Relaxed surfaces of S7Lu2O6Th2Zn6 (Amm2)

Miller indices refer to the conventional cell with roughly a = 3.9 Å, b = 3.9 Å, c = 54.6 Å. A slab's termination, or an adsorbate's site, needn't be the most stable one. Unless it was free, the lattice is the bulk crystal's, which may come from another functional.

A (001) slab (4 Lu, 12 O, 14 S, 4 Th and 12 Zn atoms), relaxed in r2SCAN with the first 32 atoms held:
46
Lattice="5.4733 0 0 0.0943 5.4725 0 0 0 42.9317" pbc="T T F"
Zn 1.392 1.368 13.098
Zn 4.176 4.104 13.098
S 0 0 14.393
S 2.784 2.736 14.393
Zn 4.129 1.368 15.741
Zn 1.439 4.104 15.741
S 2.737 0 17.035
S 0.047 2.736 17.035
Zn 1.392 1.368 18.38
Zn 4.176 4.104 18.38
S 0 0 19.692
S 2.784 2.736 19.692
Lu 4.129 1.368 21.649
Lu 1.439 4.104 21.649
O 2.737 0 22.577
O 0.047 2.736 22.577
O 0 0 22.819
O 2.784 2.736 22.819
Th 1.392 1.368 24.131
Th 4.176 4.104 24.131
O 2.737 0 25.503
O 0.047 2.736 25.503
O 0 0 25.593
O 2.784 2.736 25.593
Th 4.129 1.368 26.982
Th 1.439 4.104 26.982
O 2.737 0 28.349
O 0.047 2.736 28.349
O 0 0 28.426
O 2.784 2.736 28.426
Lu 1.392 1.368 29.472
Lu 4.176 4.104 29.472
Zn 4.176 4.104 8.866
S 0.119 0.117 9.056
S 2.665 2.619 9.056
Zn 4.129 1.368 10.432
Zn 1.439 4.104 10.432
S 5.516 2.741 11.76
S 2.836 5.468 11.76
S 4.105 1.346 31.063
S 1.462 4.128 31.063
Zn 5.473 0.001 32.499
Zn 2.783 2.737 32.499
S 1.251 1.511 33.832
S 4.315 3.962 33.832
Zn 2.736 0.001 33.98

A (010) slab (12 Lu, 36 O, 42 S, 12 Th and 36 Zn atoms), relaxed in r2SCAN with the first 46 atoms held:
138
Lattice="3.9034 0 0 0 54.6235 0 0 0 25.2119" pbc="T T F"
Th 1.952 1.423 11.647
O 0 2.734 11.647
S 0 5.861 11.647
Zn 1.952 7.174 11.647
S 0 11.16 11.647
Zn 1.952 12.456 11.647
S 0 16.447 11.647
Zn 1.952 17.743 11.647
S 0 21.808 11.647
O 1.952 24.516 11.647
Th 0 25.883 11.647
O 1.952 27.362 11.647
O 1.952 30.289 11.647
Lu 0 31.216 11.647
S 1.952 35.83 11.647
Zn 0 37.124 11.647
S 1.952 41.115 11.647
Zn 0 42.411 11.647
S 1.952 46.399 11.647
Zn 0 47.688 11.647
Lu 1.952 50.705 11.647
O 0 51.751 11.647
O 0 54.583 11.647
O 1.952 0.05 13.565
O 1.952 2.977 13.565
Lu 0 3.904 13.565
S 1.952 8.518 13.565
Zn 0 9.812 13.565
S 1.952 13.804 13.565
Zn 0 15.099 13.565
S 1.952 19.087 13.565
Zn 0 20.376 13.565
Lu 1.952 23.393 13.565
O 0 24.439 13.565
O 0 27.272 13.565
Th 1.952 28.734 13.565
O 0 30.046 13.565
S 0 33.173 13.565
Zn 1.952 34.486 13.565
S 0 38.472 13.565
Zn 1.952 39.767 13.565
S 0 43.759 13.565
Zn 1.952 45.055 13.565
S 0 49.12 13.565
O 1.952 51.827 13.565
Th 0 53.194 13.565
S 0 11.114 7.704
S 0 16.353 7.697
O 1.952 27.416 7.723
O 1.952 30.666 7.726
S 1.952 35.765 7.676
S 1.952 41.022 7.7
S 1.952 46.337 7.718
O 0 54.581 7.733
Th 1.952 1.373 7.81
O 0 2.591 7.812
S 0 5.845 7.793
O 1.952 24.747 7.761
Th 0 25.935 7.813
O 0 51.374 7.75
Lu 0 31.349 8.048
Zn 1.952 12.137 8.24
S 0 22.002 8.192
Zn 0 36.793 8.217
Zn 0 42.037 8.225
Lu 1.952 50.567 8.151
Zn 1.952 6.837 8.34
Zn 1.952 17.388 8.254
Zn 0 47.245 8.392
Lu 1.952 23.415 9.484
Lu 0 3.84 9.625
Th 1.952 28.703 9.56
Th 0 53.228 9.614
O 1.952 0.051 9.651
O 1.952 2.896 9.652
Zn 0 9.874 9.657
Zn 0 15.149 9.657
Zn 0 20.405 9.714
O 0 24.686 9.664
O 0 27.373 9.65
O 0 30.113 9.69
Zn 1.952 34.582 9.685
S 0 38.487 9.738
Zn 1.952 39.804 9.686
S 0 43.765 9.719
Zn 1.952 45.06 9.731
S 0 49.104 9.706
O 1.952 51.867 9.725
S 1.952 8.587 9.785
S 1.952 13.829 9.766
S 1.952 19.062 9.775
S 0 33.278 9.775
S 0 5.967 15.437
S 1.952 35.899 15.426
S 1.952 41.141 15.446
S 1.952 46.374 15.437
O 0 2.801 15.522
Zn 1.952 7.271 15.527
S 0 11.175 15.474
Zn 1.952 12.492 15.526
S 0 16.453 15.493
Zn 1.952 17.748 15.481
S 0 21.792 15.506
O 1.952 24.555 15.487
Zn 0 47.716 15.497
O 0 51.998 15.548
O 0 0.061 15.562
Th 0 25.916 15.597
O 1.952 27.363 15.561
O 1.952 30.208 15.56
Lu 0 31.152 15.587
Zn 0 37.186 15.555
Zn 0 42.461 15.555
Th 1.952 1.391 15.652
Lu 1.952 50.726 15.727
Zn 0 19.933 16.82
Zn 1.952 34.149 16.872
Zn 0 9.481 16.994
Zn 0 14.725 16.987
Zn 1.952 39.448 16.972
Zn 1.952 44.699 16.958
S 0 49.313 17.02
Lu 1.952 23.255 17.061
Lu 0 4.037 17.163
Th 1.952 28.685 17.402
O 0 29.903 17.4
S 0 33.157 17.419
Th 0 53.246 17.399
O 1.952 0.105 17.489
O 1.952 3.354 17.486
S 1.952 8.453 17.536
S 1.952 13.71 17.512
S 1.952 19.026 17.494
O 0 24.062 17.462
O 0 27.269 17.478
S 0 38.426 17.508
S 0 43.665 17.515
O 1.952 52.059 17.451

A (001) slab (2 Lu, 6 O, 7 S, 2 Th and 6 Zn atoms), relaxed in r2SCAN with the first 13 atoms held:
23
Lattice="3.8367 0 0 0 3.9034 0 0 0 41.3468" pbc="T T F"
S 0 0 13.171
Zn 1.918 0 14.519
S 1.918 1.952 15.815
Zn 0 1.952 17.163
S 0 0 18.458
Zn 1.918 0 19.806
S 1.918 1.952 21.1
Zn 0 1.952 22.445
S 0 0 23.757
Lu 1.918 0 25.714
O 1.918 1.952 26.642
O 0 0 26.884
Th 0 1.952 28.196
S 0 0 7.947
Zn 1.918 0 9.158
S 1.918 1.952 10.547
Zn 0 1.952 11.832
O 1.918 1.952 29.597
O 0 0 29.684
Th 1.918 0 31.046
O 0 0 32.529
O 1.918 1.952 32.454
Lu 0 1.952 33.504

A (100) slab (6 Lu, 18 O, 21 S, 6 Th and 18 Zn atoms), relaxed in r2SCAN with the first 23 atoms held:
69
Lattice="3.8367 0 0 1.9184 27.3117 0 0 0 25.3785" pbc="T T F"
O 3.837 0.04 11.713
Th 1.918 1.429 11.713
O 3.837 2.873 11.713
S 1.918 5.503 11.713
Zn 3.837 6.936 11.713
S 1.918 10.865 11.713
Zn 3.837 12.213 11.713
S 1.918 16.151 11.713
Zn 3.837 17.5 11.713
S 1.918 21.451 11.713
Lu 3.837 23.407 11.713
O 1.918 24.577 11.713
O 1.918 2.796 13.665
Lu 3.837 3.918 13.665
S 3.837 8.224 13.665
Zn 1.918 9.568 13.665
S 3.837 13.508 13.665
Zn 1.918 14.856 13.665
S 3.837 18.794 13.665
Zn 1.918 20.138 13.665
O 3.837 24.335 13.665
Th 1.918 25.889 13.665
O 3.837 27.261 13.665
O 3.837 0.091 7.721
S 1.918 10.829 7.732
S 1.918 16.096 7.749
O 1.918 24.47 7.732
Th 1.918 1.393 7.846
S 1.918 21.441 7.837
O 3.837 2.73 7.871
S 1.918 5.533 7.924
Lu 3.837 23.333 7.862
Zn 3.837 6.666 8.309
Zn 3.837 11.884 8.284
Zn 3.837 17.172 8.311
Th 1.918 25.835 9.551
Lu 3.837 3.831 9.671
Zn 1.918 9.635 9.703
Zn 1.918 14.907 9.712
Zn 1.918 20.207 9.694
O 3.837 24.313 9.738
O 3.837 27.27 9.675
O 1.918 2.743 9.753
S 3.837 13.549 9.824
S 3.837 18.829 9.841
S 3.837 8.329 9.851
O 3.837 2.824 15.602
S 1.918 5.558 15.59
Zn 3.837 7.03 15.604
S 1.918 10.857 15.607
Zn 3.837 12.241 15.639
S 1.918 16.173 15.581
Zn 3.837 17.525 15.624
S 1.918 21.524 15.605
O 3.837 0.033 15.705
Th 1.918 1.394 15.734
Lu 3.837 23.473 15.692
O 1.918 24.619 15.68
Zn 1.918 19.762 17.022
Zn 1.918 9.163 17.106
Zn 1.918 14.481 17.083
Lu 3.837 4.053 17.234
Th 1.918 25.901 17.543
O 1.918 3.177 17.62
S 3.837 13.417 17.633
S 3.837 18.727 17.616
O 3.837 24.543 17.596
O 3.837 27.259 17.626
S 3.837 8.073 17.673

A (102) slab (6 Lu, 18 O, 21 S, 6 Th and 18 Zn atoms), relaxed in r2SCAN with the first 23 atoms held:
69
Lattice="3.8367 0 0 1.9184 27.5893 0 0 0 26.8465" pbc="T T F"
S 3.837 12.544 11.674
O 1.918 26.524 11.701
Th 1.918 0.31 11.897
Zn 1.918 13.878 11.865
O 3.837 1.739 12.101
S 3.837 17.776 12.422
S 1.918 4.343 12.474
Zn 1.918 19.107 12.612
Zn 3.837 5.761 12.676
S 1.918 9.651 13.232
O 3.837 23.262 13.206
Zn 3.837 10.985 13.423
Th 1.918 24.8 13.426
O 3.837 26.159 13.62
O 1.918 1.387 14.023
S 1.918 14.884 13.98
Lu 3.837 2.498 14.182
Zn 3.837 16.219 14.171
S 1.918 20.13 14.73
S 3.837 6.761 14.791
Zn 1.918 8.091 14.981
Lu 3.837 22.067 15.007
O 1.918 23.226 15.172
O 1.918 26.943 7.748
S 3.837 13.03 7.767
Th 1.918 0.751 8.056
O 3.837 2.012 8.247
Zn 1.918 13.941 8.457
S 3.837 18.282 8.516
S 1.918 4.875 8.767
Zn 3.837 5.983 9.321
S 1.918 10.14 9.276
Zn 1.918 19.209 9.25
O 3.837 24.051 9.347
Zn 3.837 11.402 9.451
Th 1.918 25.363 9.505
O 3.837 26.804 9.726
O 1.918 1.88 10.11
Lu 3.837 2.957 10.186
S 1.918 15.459 10.181
Zn 3.837 16.771 10.278
S 1.918 20.752 10.913
Zn 1.918 8.764 11.007
S 3.837 7.406 11.07
Lu 3.837 22.713 11.069
O 1.918 23.812 11.289
S 3.837 12.077 15.518
O 1.918 25.996 15.592
Zn 1.918 13.463 15.796
O 3.837 1.163 15.947
Th 3.837 27.246 15.868
S 3.837 17.31 16.252
S 1.918 3.858 16.369
Zn 3.837 5.27 16.531
Zn 1.918 18.681 16.587
Zn 3.837 10.293 16.785
O 3.837 22.676 17.082
S 1.918 9.12 17.205
Th 1.918 24.185 17.348
Zn 3.837 15.458 17.519
O 3.837 25.506 17.483
Lu 3.837 2.063 17.762
S 1.918 14.294 17.935
O 1.918 1.165 18.021
Zn 1.918 7.147 18.362
S 1.918 19.762 18.575
S 3.837 6.052 18.755
Lu 3.837 21.607 18.876
O 1.918 22.807 19.145
